Relaxed point defects in NaHo9Si6O26 (P3)

Each is one defect in a periodic cell, named by the atoms that it adds and removes. Nearby atoms may have rearranged, and its site needn't be the most stable one. Unless it was free, the lattice is the bulk crystal's, which may come from another functional.

Si in place of one O atom (Ho27Na3O77Si19, charge -2), loosely relaxed in r2SCAN:
126
Lattice="9.2856 0 -6.7298 -4.6428 8.0415 -6.7298 4.6428 8.0415 6.7298" pbc="T T T"
Ho 4.652 8.111 -10.133
O 2.108 8.621 -9.763
O 5.398 5.216 -9.652
O 6.51 9.965 -9.714
O 3.496 6.8 -8.598
O 6.253 7.506 -8.567
O 0.847 6.568 -8.481
Si 2.094 7.588 -8.509
O 4.258 9.741 -8.478
O 7.68 5.305 -8.356
Si 6.171 5.902 -8.394
Si 5.676 10.496 -8.41
O 5.527 12.115 -8.434
Ho 2.08 10.605 -8.267
O 2.023 8.553 -7.218
O 6.659 10.08 -7.187
O 5.352 5.357 -7.107
Na 4.604 8.027 -6.723
Ho 4.699 13.382 -6.747
O -0.717 7.566 -6.487
O 3.092 11.678 -6.487
O 8.515 7.967 -6.365
O 7.285 12.767 -6.366
O 7.33 3.442 -6.317
O 2.636 4.629 -6.319
Si 0.006 10.721 -5.911
O 4.642 2.681 -5.236
Si -1.572 7.475 -5.095
Ho 1.332 8.573 -5.105
Ho 10.422 8.862 -5.058
Ho 7.105 10.667 -5.059
O 9.284 10.722 -5.067
Si 3.596 10.984 -5.095
Ho 10.327 12.637 -5.058
Ho 5.785 0.862 -5.031
O 8.457 1.402 -4.984
Ho 2.495 2.599 -5.031
Si 8.132 2.962 -4.986
O 9.492 3.869 -4.993
Ho 5.645 4.581 -5.03
Si 2.654 5.563 -4.987
O -1.691 5.827 -5.001
O 7.654 5.909 -5.044
O 1.189 6.288 -4.991
O 3.843 6.623 -4.984
Si 7.65 7.542 -5.041
O -2.964 8.255 -5.042
O 6.236 8.285 -4.965
O 3.617 9.389 -5.041
O 5.083 11.706 -5.002
Si 7.348 13.728 -5.041
O 3.244 13.969 -4.993
O 5.931 14.541 -5.045
O 8.699 14.58 -4.965
O -0.644 7.814 -3.79
O 8.595 7.953 -3.769
O 2.84 11.619 -3.789
O 7.23 12.704 -3.768
O 7.219 3.412 -3.722
O 2.722 4.546 -3.724
Ho 4.577 8.015 -3.403
Ho 4.716 13.28 -3.351
Ho -0.145 5.357 -3.35
Ho 9.352 5.487 -3.35
O 1.769 1.904 -3.033
O 5.406 5.558 -3.033
O 2.04 8.698 -2.985
O 0.732 13.5 -2.984
O 11.102 8.8 -2.923
O 6.71 10.109 -2.923
O 4.644 2.68 -2.243
O 6.289 7.67 -1.868
Si 0.881 2.434 -1.78
O 0.623 4.024 -1.751
Si 6.307 6.062 -1.778
O 3.36 6.859 -1.75
O 4.3 9.704 -1.837
O -0.001 10.721 -1.765
O 7.814 5.494 -1.749
O 0.669 6.773 -1.704
Si 1.998 7.71 -1.68
Si 11.311 7.787 -1.665
Ho -1.084 8.824 -1.747
Ho 8.266 8.829 -1.676
Si 5.73 10.436 -1.665
Ho 2.184 10.733 -1.747
O 9.285 10.722 -1.679
Ho 11.433 10.787 -1.675
Ho 8.155 12.55 -1.676
Ho -1.101 12.609 -1.747
O 3.085 13.278 -1.703
Si 1.609 13.96 -1.68
O 1.663 15.565 -1.75
O 10.039 6.779 -1.627
O 5.49 12.04 -1.627
Ho 3.501 0.939 -1.537
Ho 3.704 4.539 -1.536
O 1.752 2.013 -0.488
O 5.508 5.519 -0.486
O 1.87 8.769 -0.457
O 0.756 13.318 -0.457
O 11.25 8.767 -0.378
O 6.611 9.999 -0.378
Na 0.005 0.044 0.006
Ho -0.01 5.421 -0.017
Na 4.671 8.017 0.006
Ho 4.597 13.365 -0.017
O 2.268 4.882 0.243
O 8.599 8.013 0.412
O 2.769 11.431 0.364
Ho 2.112 2.601 1.624
Ho 5.836 4.909 1.626
Si 2.616 5.664 1.637
O 3.987 6.48 1.69
O 1.249 6.592 1.73
Si 7.782 7.559 1.742
O 6.269 8.059 1.745
Si 3.57 10.897 1.689
O 4.983 11.717 1.686
O 3.633 9.3 1.765
O 2.445 4.69 2.941
O 8.628 8.126 3.007
O 2.742 11.51 2.961
Ho 4.698 8 3.326
O 3.373 6.915 4.89
O 4.141 9.656 4.86

Si in place of one O atom (Ho27Na3O77Si19, charge -4), loosely relaxed in r2SCAN:
126
Lattice="9.2856 0 -6.7298 -4.6428 8.0415 -6.7298 4.6428 8.0415 6.7298" pbc="T T T"
Ho 4.815 7.891 -10.032
O 6.559 9.942 -9.754
O 1.809 8.739 -9.677
O 5.47 5.511 -9.609
O 3.375 6.876 -8.603
O 5.384 12.133 -8.596
O 7.741 4.986 -8.497
Si 1.994 7.685 -8.452
O 4.295 9.671 -8.5
Si 5.653 10.539 -8.528
O 0.738 6.665 -8.413
O 6.362 7.466 -8.371
Ho 2.162 10.647 -8.379
Ho 6.991 2.65 -8.305
Ho 8.182 8.864 -8.328
Si 6.35 5.819 -8.059
O 6.643 10.274 -7.277
O 5.225 4.922 -7.218
O 1.942 8.673 -7.157
Na 9.222 0.052 -6.687
Na 4.678 8.153 -6.706
O 2.425 4.818 -6.612
O -0.671 8.014 -6.398
O 2.716 11.442 -6.358
O 7.194 12.833 -6.436
O 8.448 8.852 -6.087
O 6.958 2.89 -6.016
Si 7.37 5.922 -5.736
Si 2.714 5.644 -5.238
O 3.96 6.634 -5.19
Ho 5.876 0.794 -5.14
O 4.393 2.311 -5.077
O -1.551 5.915 -5.15
Si -1.556 7.551 -5.121
O -2.991 8.217 -5.059
Ho 1.175 8.818 -5.071
Ho -2.189 10.659 -5.099
O 0.031 10.674 -5.127
Ho 7.16 10.772 -5.118
Si 3.553 10.931 -5.053
O 4.976 11.733 -5.11
Si 7.31 13.759 -5.095
O 5.897 14.567 -5.099
O 9.569 3.654 -4.956
O 1.305 6.433 -4.96
Si 7.59 7.887 -5.026
Ho 10.397 9.017 -4.977
O 3.543 9.338 -4.974
Ho 10.403 12.789 -4.96
O 8.69 14.551 -4.998
Si 8.152 2.807 -4.892
O 0.348 3.841 -4.945
Ho 5.377 4.302 -4.937
O 9.338 10.983 -4.885
O 8.406 1.227 -4.753
O 6.205 8.742 -4.763
O 3.083 4.483 -4.146
O -0.677 7.917 -3.788
O 2.757 11.555 -3.768
O 7.141 12.774 -3.816
O 8.606 8.043 -3.704
O 7.355 3.459 -3.604
Ho 9.065 5.501 -3.518
Ho 4.571 7.904 -3.468
Ho 4.631 13.418 -3.387
Ho -0.102 5.54 -3.326
O 5.294 5.459 -2.97
O 11.294 8.731 -3
O 0.798 13.377 -2.972
O 1.755 1.939 -2.93
O 1.903 8.766 -2.93
O 6.922 10.338 -2.816
O 1.296 4.355 -2.145
O 4.354 9.658 -2.036
Ho 3.469 0.851 -1.76
O 4.652 2.693 -1.84
Ho 3.511 4.538 -1.784
O 9.989 6.745 -1.775
O 3.211 6.837 -1.807
O 6.201 7.568 -1.806
Si 11.332 7.659 -1.783
O 0.068 10.709 -1.761
Ho 8.257 12.458 -1.845
O 7.696 5.394 -1.673
Si 6.181 5.955 -1.69
Si 5.716 10.482 -1.738
O 9.424 10.582 -1.679
Ho 2.249 10.756 -1.711
O 5.303 12.044 -1.734
Ho -1.068 12.558 -1.722
O 3.099 13.323 -1.678
Si 1.599 13.924 -1.664
O 1.636 15.529 -1.718
O 0.509 6.945 -1.558
Si 1.913 7.78 -1.63
Ho 8.235 8.835 -1.648
Si 0.83 2.608 -1.54
O 2.09 2.119 -0.495
O 5.368 5.31 -0.446
O 11.337 8.54 -0.434
O 1.972 8.802 -0.366
O 6.462 10.014 -0.377
O 0.759 13.292 -0.43
Ho 0.356 5.018 -0.172
Ho 9.315 5.399 -0.112
Na 4.658 8.081 0.006
Ho 4.702 13.342 -0.041
O 8.607 7.81 0.334
O 2.924 11.475 0.315
O 2.607 4.72 0.374
O 7.687 5.808 1.596
Ho 5.675 4.594 1.654
Si 2.743 5.673 1.722
O 4.097 6.517 1.718
Si 7.74 7.444 1.662
O 6.343 8.198 1.723
O 3.895 9.405 1.741
Ho 6.904 10.554 1.73
Si 3.627 10.97 1.697
O 1.36 6.513 1.8
O 2.805 4.527 2.887
O 2.651 11.437 2.897
O 8.587 7.736 3.017
Ho 4.744 8.059 3.342
O 3.378 6.766 4.774
O 4.26 9.504 4.898

Si in place of one O atom (Ho27Na3O77Si19, charge +3, atomic moments summing to 0.6 μB), loosely relaxed in r2SCAN:
126
Lattice="9.2856 0 -6.7298 -4.6428 8.0415 -6.7298 4.6428 8.0415 6.7298" pbc="T T T"
Ho 4.73 8.015 -10.056
O 2.115 8.775 -9.83
O 6.445 9.828 -9.772
O 5.462 5.439 -9.718
O 0.737 6.753 -8.55
O 3.406 6.889 -8.563
Si 2.035 7.74 -8.561
O 5.677 12.205 -8.636
Si 5.772 10.563 -8.465
Si 6.261 5.882 -8.362
O 6.33 7.502 -8.389
O 7.751 5.228 -8.313
O 4.332 9.869 -8.293
Ho 8.123 12.737 -8.313
O 1.905 8.722 -7.272
O 6.935 10.299 -7.343
O 5.374 5.237 -7.177
Ho 0.157 5.4 -6.791
Ho 4.867 13.451 -6.778
Na 4.564 8.059 -6.727
O 2.579 4.75 -6.382
O 8.673 7.878 -6.435
O -0.642 8.027 -6.343
O 7.174 12.881 -6.349
O 7.133 3.137 -6.159
O 2.346 11.29 -6.113
O -1.546 5.815 -5.271
O 4.933 11.641 -5.334
O 7.604 5.907 -5.186
Si 7.677 7.544 -5.179
O 6.312 8.371 -5.177
Ho 1.246 8.742 -5.176
Ho 5.719 0.93 -5.124
Ho 2.44 2.691 -5.114
O 9.507 3.941 -5.124
Ho 5.651 4.61 -5.06
Si -1.566 7.445 -5.127
O -3.017 8.094 -5.084
Ho 7.067 10.687 -5.113
O 9.248 10.706 -5.113
O 3.378 13.919 -5.123
O 4.57 2.752 -5.021
Si 8.187 2.973 -4.957
Si 2.728 5.679 -5.039
O 1.328 6.531 -5.048
O 4.084 6.517 -4.993
Si 3.495 10.901 -5.019
Ho 10.385 12.604 -5.043
Si 7.312 13.789 -4.984
O 5.901 14.602 -4.992
O 8.85 1.515 -4.9
O 3.58 9.298 -4.902
O 8.665 14.61 -4.94
O 10.616 6.349 -4.759
Si -0.325 11.071 -3.98
O 2.595 4.629 -3.8
O 8.562 7.885 -3.847
O 7.144 12.69 -3.775
O -0.741 7.699 -3.746
O 7.444 3.56 -3.645
O 3.022 11.634 -3.632
Ho -0.085 5.333 -3.399
Ho 9.02 5.487 -3.361
Ho 4.798 8.045 -3.436
Ho 4.727 13.259 -3.369
O 1.761 1.84 -3.147
O 5.447 5.369 -2.964
O 1.72 8.894 -2.983
O 6.518 9.959 -3.019
O 0.785 13.529 -2.953
O 11.04 8.863 -2.939
O -0.107 10.852 -2.333
O 12.515 6.848 -1.967
O 3.356 6.974 -2.016
Si 0.97 2.416 -1.828
O 0.795 4.026 -1.795
O 0.729 6.745 -1.789
O 6.389 7.494 -1.828
Si 1.978 7.785 -1.809
Ho -1.087 8.711 -1.783
Ho 8.248 8.852 -1.753
O 4.262 9.695 -1.775
Ho 3.55 0.807 -1.708
O 4.619 2.702 -1.701
Ho 3.534 4.603 -1.739
Si 6.244 5.902 -1.65
O 9.86 6.845 -1.712
Si 11.203 7.775 -1.75
Si 5.7 10.433 -1.681
Ho 2.301 10.745 -1.673
Ho 11.446 10.747 -1.65
O 9.266 10.759 -1.731
O 5.542 12.05 -1.665
Ho 8.198 12.619 -1.694
Ho 6.81 2.707 -1.605
O 3.127 13.274 -1.593
Si 1.637 13.928 -1.613
O 1.661 15.538 -1.629
O 7.704 5.172 -1.473
O 1.972 2.031 -0.6
O 1.9 8.727 -0.48
O 5.283 5.425 -0.437
O 11.268 8.67 -0.401
O 6.624 9.994 -0.431
O 0.724 13.216 -0.45
Ho 0.138 5.498 -0.069
Na 4.554 8 0.009
Na 13.794 8.016 0
O 2.425 4.838 0.213
O 8.57 8.123 0.377
O 2.603 11.269 0.467
Ho 1.758 2.321 1.519
Ho 5.944 5.155 1.622
Si 2.706 5.532 1.646
Ho 1.154 8.854 1.643
O 4.961 11.76 1.571
Si 7.8 7.518 1.659
O 6.213 7.647 1.71
Si 3.576 10.889 1.717
O 3.982 6.455 1.773
O 3.715 9.299 1.84
O 2.977 4.198 2.699
O 8.578 8.128 2.933
O 2.827 11.577 3.012
Ho 4.725 7.971 3.354
O 4.209 9.667 4.947

Si in place of one O atom (Ho27Na3O77Si19, charge +1, atomic moments summing to 0.6 μB), loosely relaxed in r2SCAN:
126
Lattice="9.2856 0 -6.7298 -4.6428 8.0415 -6.7298 4.6428 8.0415 6.7298" pbc="T T T"
Ho 4.7 8.062 -10.091
O 2.092 8.766 -9.837
O 5.431 5.342 -9.702
O 6.353 9.886 -9.748
O 0.706 6.764 -8.557
O 3.373 6.863 -8.586
Si 2.018 7.736 -8.569
O 6.287 7.488 -8.456
Si 6.22 5.874 -8.378
Si 5.67 10.494 -8.389
O 5.443 12.101 -8.431
O 7.707 5.208 -8.309
O 4.267 9.711 -8.294
O 1.869 8.729 -7.289
O 6.841 10.19 -7.296
O 5.335 5.299 -7.149
Ho 0.107 5.402 -6.785
Na 4.59 7.973 -6.721
O 8.552 7.918 -6.461
O 2.606 4.705 -6.356
O 7.203 12.879 -6.423
O -0.594 7.908 -6.321
O 7.106 3.177 -6.199
O 2.554 11.483 -6.245
O -1.622 5.796 -5.294
O 4.999 11.715 -5.282
O 9.479 3.916 -5.203
Ho 1.334 8.606 -5.157
Ho 5.746 0.913 -5.134
O 4.58 2.726 -5.061
Ho 5.656 4.603 -5.052
O 7.633 5.899 -5.136
Si -1.57 7.432 -5.094
Si 7.656 7.537 -5.14
O -2.969 8.184 -5.052
O 6.256 8.307 -5.085
Ho 7.064 10.675 -5.115
O 9.234 10.729 -5.135
Si 3.549 10.959 -5.069
Ho 10.348 12.617 -5.085
Si 8.17 2.954 -5.009
Si 2.695 5.602 -4.998
O 1.257 6.389 -4.989
O 3.628 9.361 -5.028
Si 7.33 13.765 -5.049
O 3.287 13.955 -5.025
O 5.922 14.594 -5.007
O 8.695 14.582 -4.972
O 8.741 1.471 -4.942
O 3.957 6.573 -4.948
Si -0.059 10.782 -4.094
O 8.585 7.947 -3.856
O 2.658 4.552 -3.762
O 7.18 12.684 -3.815
O 7.447 3.527 -3.674
O -0.784 7.519 -3.669
O 3.072 11.614 -3.649
Ho -0.138 5.298 -3.386
Ho 9.249 5.413 -3.39
Ho 4.667 8.092 -3.414
Ho 4.744 13.246 -3.387
O 1.795 1.858 -3.071
O 5.403 5.362 -2.982
O 2.028 8.732 -3.046
O 11.113 8.832 -2.968
O 6.523 10.003 -3.019
O 0.83 13.658 -2.997
O -0.03 10.771 -2.311
O 6.309 7.551 -1.875
O -0.411 1.659 -1.753
Si 1.003 2.432 -1.756
O 0.753 6.723 -1.776
O 3.398 6.914 -1.804
Si 2.015 7.737 -1.756
Ho -1.128 8.747 -1.82
Ho 8.238 8.821 -1.768
O 9.265 10.727 -1.751
Ho 3.588 0.799 -1.668
O 4.651 2.7 -1.672
O 0.823 4.045 -1.742
Ho 3.551 4.583 -1.654
Si 6.244 5.949 -1.72
O 9.991 6.785 -1.746
Si 11.28 7.777 -1.746
O 4.281 9.731 -1.719
Si 5.724 10.454 -1.669
Ho 11.439 10.742 -1.674
Ho 2.276 10.751 -1.707
O 5.58 12.077 -1.655
Ho 8.181 12.592 -1.7
Ho -1.168 12.723 -1.737
Ho 6.84 2.72 -1.635
O 7.741 5.318 -1.62
O 3.133 13.259 -1.619
Si 1.656 13.948 -1.624
O 1.72 15.557 -1.576
O 2.006 2.036 -0.535
O 5.359 5.432 -0.46
O 1.806 8.794 -0.537
O 0.731 13.184 -0.515
O 11.25 8.707 -0.423
O 6.679 10.008 -0.445
Ho 0.081 5.515 -0.067
Ho 9.412 5.446 -0.047
Na 4.607 7.992 0.014
Na 13.881 8.053 0.017
O 8.608 7.988 0.332
O 2.523 4.683 0.382
O 2.609 11.281 0.44
Ho 1.929 2.495 1.596
Ho 5.852 5.054 1.63
O 1.258 6.56 1.623
Ho 1.135 8.872 1.61
O 4.964 11.734 1.569
Si 2.623 5.634 1.707
Si 7.784 7.549 1.665
O 6.242 7.938 1.679
Ho 7.086 10.66 1.651
Si 3.568 10.881 1.692
O 3.969 6.48 1.786
O 3.695 9.293 1.811
O 8.592 8.2 2.907
O 2.306 4.721 3.029
O 2.821 11.562 2.992
Ho 4.759 8.005 3.363
O 3.354 6.914 4.847

Si in place of one O atom (Ho27Na3O77Si19, charge +5, atomic moments summing to 0.7 μB), loosely relaxed in r2SCAN:
126
Lattice="9.2856 0 -6.7298 -4.6428 8.0415 -6.7298 4.6428 8.0415 6.7298" pbc="T T T"
Ho 4.64 7.999 -10.188
O 2.154 8.619 -9.842
O 5.344 5.419 -9.733
O 6.887 10.392 -9.746
O 4.433 9.848 -8.716
O 6.42 7.54 -8.643
Si 5.795 10.677 -8.58
O 5.606 12.317 -8.611
O 7.679 5.153 -8.48
Si 6.255 5.924 -8.48
O 3.468 6.866 -8.5
Si 2.105 7.712 -8.483
O 0.773 6.793 -8.357
Ho -1.093 8.716 -8.39
Ho 8.177 8.836 -8.331
Ho 8.127 12.567 -8.341
O 2.095 8.795 -7.274
O 6.715 10.288 -7.273
O 5.438 5.431 -7.175
Ho 9.12 5.233 -6.784
Na 4.724 8.106 -6.801
Ho 4.637 13.243 -6.765
O 2.939 11.56 -6.492
O 7.527 3.489 -6.356
O -0.626 7.804 -6.399
O 8.43 8.25 -6.255
O 7.168 12.715 -6.344
O 3.001 4.503 -6.207
O 1.162 6.145 -5.15
Ho 1.757 8.242 -5.222
O 5.879 14.578 -5.196
Ho 5.663 4.594 -5.141
O 7.6 6 -5.103
O 9.246 10.857 -5.055
Si 3.417 10.967 -5.062
Si 7.31 13.776 -5.105
O 8.687 14.587 -5.112
Ho 5.722 0.827 -5.045
O 8.742 1.49 -4.99
Si 8.236 2.988 -4.962
Si 2.678 5.521 -5.005
O 3.646 6.798 -5.043
Si 7.587 7.635 -5.028
Si -1.427 7.706 -4.991
O 6.18 8.382 -4.954
Ho 10.313 8.947 -5.022
O 3.661 9.398 -5
Ho 7.039 10.756 -5.031
Ho 10.401 12.701 -5.023
O 4.705 2.695 -4.929
O -2.869 8.37 -4.901
O -0.408 11.271 -4.934
O 9.567 3.976 -4.847
O -1.513 6.08 -4.753
O 4.82 11.763 -4.777
O 2.155 11.315 -3.982
O -0.411 8.598 -3.946
Si 0.419 10.322 -3.947
O 7.199 3.43 -3.817
O 7.136 12.853 -3.76
O 8.546 7.946 -3.72
O 2.558 4.661 -3.643
Ho 0.024 5.118 -3.353
Ho 9.142 5.696 -3.367
Ho 4.631 8.072 -3.424
Ho 4.834 13.559 -3.364
O 2.009 1.911 -3.051
O 5.187 5.573 -3.09
O 0.542 13.503 -2.985
O 2.381 8.149 -2.95
O 11.192 8.642 -2.937
O 6.692 10.174 -2.894
O 0.191 10.652 -2.363
O 4.244 9.882 -1.925
O 3.03 13.226 -1.882
Si 1.031 2.298 -1.809
O 7.617 5.27 -1.806
Si 6.127 5.931 -1.788
O 12.373 6.675 -1.762
O 6.183 7.547 -1.763
O 4.708 2.54 -1.721
Ho 6.892 2.681 -1.736
O 0.722 3.89 -1.689
Ho 3.54 4.281 -1.707
O 0.455 6.8 -1.704
Si 5.69 10.597 -1.683
Ho 11.511 10.711 -1.677
Ho 8.229 12.619 -1.693
Si 1.528 13.885 -1.744
O 1.553 15.479 -1.661
Si 11.141 7.724 -1.581
Ho 8.138 8.891 -1.597
O 9.332 10.725 -1.632
Ho 2.322 10.871 -1.59
O 5.548 12.212 -1.568
O 9.711 6.933 -1.481
Si 1.799 7.712 -1.521
O 2.936 6.855 -0.688
O 5.276 5.261 -0.567
O 1.451 9.033 -0.628
O 1.977 1.919 -0.534
O 0.785 13.037 -0.54
O 11.256 8.775 -0.354
O 6.447 10.002 -0.384
Na 0.018 0.086 0.013
Na 4.84 8.249 0.033
Ho 4.455 13.436 -0.024
O 2.361 4.577 0.264
O 2.876 11.606 0.398
O 8.308 8.403 0.651
Si 2.598 6.089 0.772
O 1.179 6.601 1.393
Ho 2.056 2.638 1.518
Ho 5.658 5.086 1.587
O 7.832 5.86 1.566
O 3.5 9.257 1.639
Ho 7.206 10.586 1.607
Si 3.604 10.856 1.681
O 5.046 11.608 1.696
O 3.785 6.32 1.786
Si 7.64 7.472 1.798
O 6.056 7.651 1.905
O 2.764 11.476 2.944
O 8.592 7.778 3.086
Ho 4.386 7.84 3.368
O 4.265 9.563 4.83

Si in place of one O atom (Ho27Na3O77Si19, charge -1, atomic moments summing to 0.5 μB), loosely relaxed in r2SCAN:
126
Lattice="9.2856 0 -6.7298 -4.6428 8.0415 -6.7298 4.6428 8.0415 6.7298" pbc="T T T"
Ho 4.669 8.085 -10.132
O 2.104 8.653 -9.781
O 6.513 9.941 -9.721
O 5.399 5.219 -9.646
O 3.468 6.82 -8.587
O 6.296 7.49 -8.592
O 0.816 6.619 -8.477
Si 2.075 7.627 -8.516
O 4.282 9.707 -8.461
O 5.518 12.093 -8.463
O 7.696 5.255 -8.351
Si 6.201 5.892 -8.397
Si 5.692 10.476 -8.414
Ho 2.162 10.654 -8.304
O 1.992 8.615 -7.237
O 6.695 10.093 -7.199
O 5.364 5.398 -7.103
Ho 4.732 13.33 -6.758
Na 9.267 0.038 -6.73
Na 4.618 8.006 -6.731
O -0.735 7.568 -6.495
O 3.098 11.663 -6.494
O 8.523 7.93 -6.385
O 7.248 12.778 -6.385
O 7.228 3.36 -6.278
O 2.758 4.582 -6.279
Si 0.006 10.72 -5.692
Ho 5.79 0.861 -5.052
Ho 2.491 2.595 -5.053
O 9.464 3.903 -5.061
Ho 5.644 4.585 -5.052
O 1.173 6.247 -5.06
Si -1.559 7.479 -5.086
Si 7.647 7.538 -5.055
Ho 1.412 8.5 -5.105
Ho 10.421 8.858 -5.057
Ho 7.102 10.67 -5.057
O 9.284 10.722 -5.08
Si 3.587 10.994 -5.086
Ho 10.331 12.638 -5.057
Si 7.346 13.732 -5.054
O 8.547 1.428 -4.968
O 4.641 2.681 -5.05
Si 8.127 2.963 -4.989
Si 2.655 5.558 -4.989
O -1.686 5.832 -4.985
O 7.646 5.905 -5.047
O 3.776 6.687 -4.968
O -2.958 8.242 -5.039
O 6.238 8.292 -4.983
O 3.625 9.4 -5.039
O 5.077 11.708 -4.986
O 5.932 14.55 -5.048
O 8.704 14.575 -4.981
O -0.605 7.824 -3.805
O 8.588 7.963 -3.784
O 2.812 11.647 -3.805
O 7.242 12.705 -3.783
O 7.268 3.43 -3.694
O 2.681 4.579 -3.695
Ho -0.116 5.331 -3.36
Ho 9.317 5.476 -3.36
Ho 4.592 8.044 -3.402
Ho 4.726 13.318 -3.36
O 1.799 1.893 -3.05
O 5.381 5.537 -3.05
O 2.059 8.713 -2.992
O 0.71 13.512 -2.992
O 11.106 8.797 -2.917
O 6.706 10.106 -2.918
O 4.643 2.68 -1.923
O 12.624 6.885 -1.861
O 6.288 7.635 -1.858
O 4.291 9.749 -1.861
Si 0.924 2.431 -1.785
Si 6.284 6.025 -1.785
Ho -1.061 8.818 -1.763
O -0.001 10.722 -1.835
Ho 2.178 10.757 -1.762
Ho -1.12 12.592 -1.762
O 0.684 4.026 -1.747
O 7.786 5.438 -1.747
O 0.694 6.776 -1.734
O 3.379 6.896 -1.735
Si 2.008 7.734 -1.685
Si 11.287 7.767 -1.667
Ho 8.243 8.833 -1.682
Si 5.723 10.466 -1.667
Ho 11.442 10.765 -1.682
Ho 8.169 12.569 -1.682
O 3.07 13.299 -1.734
Si 1.583 13.957 -1.684
O 1.622 15.563 -1.732
Ho 3.502 0.844 -1.573
Ho 3.62 4.586 -1.575
O 9.987 6.79 -1.621
O 9.284 10.722 -1.628
O 5.526 12.079 -1.622
O 1.82 2.008 -0.506
O 5.469 5.461 -0.507
O 1.84 8.793 -0.469
O 0.749 13.28 -0.469
O 11.277 8.738 -0.373
O 6.57 9.989 -0.374
Ho 0.018 5.476 -0.028
Na 4.681 8.038 -0.002
Ho 4.535 13.361 -0.029
O 2.278 4.896 0.234
O 2.798 11.458 0.345
O 8.58 8.143 0.453
Ho 2.006 2.568 1.625
Ho 5.861 5.016 1.625
Si 2.613 5.652 1.644
O 7.931 5.935 1.669
O 3.974 6.482 1.692
O 1.249 6.586 1.745
Si 7.786 7.562 1.742
O 3.627 9.299 1.747
Si 3.576 10.896 1.676
O 4.991 11.713 1.683
O 6.247 7.969 1.762
O 2.434 4.654 2.925
O 2.737 11.498 2.946
O 8.621 8.073 3.037
Ho 4.665 7.997 3.328
O 4.171 9.671 4.871

Si in place of one O atom (Ho27Na3O77Si19, charge -3, atomic moments summing to 0.6 μB), loosely relaxed in r2SCAN:
126
Lattice="9.2856 0 -6.7298 -4.6428 8.0415 -6.7298 4.6428 8.0415 6.7298" pbc="T T T"
Ho 4.839 7.887 -10.029
O 6.555 9.938 -9.756
O 1.774 8.743 -9.662
O 5.499 5.496 -9.594
O 3.376 6.87 -8.609
O 5.361 12.124 -8.592
O 4.297 9.653 -8.502
Si 5.65 10.534 -8.526
O 7.755 4.928 -8.433
O 0.732 6.675 -8.404
O 6.386 7.446 -8.363
Si 2 7.685 -8.447
Ho 2.179 10.645 -8.37
Ho 6.868 2.684 -8.316
Si 6.361 5.802 -8.034
O 6.643 10.273 -7.279
O 5.24 4.865 -7.226
O 1.948 8.669 -7.15
Na 9.21 0.082 -6.686
Na 4.675 8.144 -6.699
O 2.431 4.775 -6.567
O -0.659 8.006 -6.392
O 2.716 11.442 -6.352
O 7.203 12.837 -6.438
O 8.447 8.837 -6.098
O 6.98 2.902 -6.026
Si 7.345 5.917 -5.716
Si 2.696 5.626 -5.198
O 3.957 6.6 -5.177
Ho 5.883 0.792 -5.142
O 4.408 2.324 -5.095
O -1.566 5.919 -5.148
Si -1.56 7.557 -5.122
O -2.987 8.247 -5.078
Ho 1.17 8.814 -5.065
Ho -2.185 10.666 -5.09
O 0.027 10.677 -5.114
Ho 7.161 10.77 -5.122
O 4.977 11.733 -5.106
Ho 1.041 12.638 -5.065
Si 7.32 13.762 -5.095
O 5.908 14.572 -5.103
O 9.571 3.64 -4.96
Si 7.587 7.887 -5.029
Ho 10.392 9.007 -4.989
O 3.537 9.336 -4.966
Si 3.553 10.931 -5.047
Ho 10.389 12.79 -4.966
O 8.703 14.552 -4.992
Si 8.148 2.803 -4.88
O 0.351 3.832 -4.931
Ho 5.372 4.306 -4.923
O 1.288 6.419 -4.938
O 9.349 10.968 -4.9
O 6.199 8.736 -4.777
O 8.386 1.22 -4.737
O 3.041 4.477 -4.082
O -0.692 7.905 -3.778
O 2.759 11.563 -3.761
O 7.154 12.772 -3.82
O 8.608 8.035 -3.708
O 7.356 3.465 -3.598
Ho 9.06 5.49 -3.501
Ho 4.566 7.907 -3.475
Ho 4.628 13.419 -3.391
Ho -0.167 5.502 -3.333
O 1.871 1.875 -2.982
O 5.293 5.435 -2.956
O 11.325 8.748 -3.004
O 0.804 13.427 -2.979
O 1.882 8.761 -2.93
O 6.892 10.328 -2.841
O 1.182 4.196 -2.088
O 4.332 9.664 -2.04
O -0.351 1.708 -1.859
Ho 3.575 0.792 -1.772
O 4.663 2.689 -1.823
Ho 3.537 4.526 -1.756
O 10.014 6.746 -1.776
O 3.204 6.817 -1.827
O 6.175 7.566 -1.811
Si 11.339 7.679 -1.782
Si 5.698 10.484 -1.756
O 0.063 10.729 -1.765
Ho 8.231 12.466 -1.837
Si 1.03 2.564 -1.685
O 7.698 5.419 -1.662
Si 6.175 5.954 -1.684
Ho 8.188 8.81 -1.66
O 9.366 10.565 -1.707
Ho 2.24 10.751 -1.71
O 5.312 12.054 -1.734
Ho -1.051 12.583 -1.717
O 3.104 13.364 -1.68
Si 1.602 13.962 -1.663
O 1.629 15.573 -1.703
O 0.526 6.885 -1.581
Si 1.909 7.76 -1.645
Ho -1.102 8.878 -1.605
O 2.126 2.149 -0.523
O 5.358 5.309 -0.439
O 11.354 8.583 -0.448
O 1.951 8.778 -0.375
O 6.45 10.002 -0.402
O 0.766 13.308 -0.437
Ho 0.356 5.077 -0.118
Ho 9.324 5.396 -0.107
Na 4.644 8.092 -0.001
Ho 4.694 13.339 -0.038
O 8.607 7.82 0.331
O 2.936 11.484 0.307
O 2.612 4.726 0.376
O 7.691 5.805 1.583
Si 2.74 5.681 1.726
O 4.076 6.549 1.731
Si 7.731 7.44 1.652
O 6.329 8.187 1.71
O 3.872 9.41 1.743
Ho 6.93 10.56 1.669
Si 3.621 10.977 1.697
O 1.335 6.496 1.771
O 2.794 4.544 2.898
O 2.659 11.48 2.897
O 8.588 7.724 3.004
Ho 4.728 8.081 3.338
O 3.411 6.82 4.796
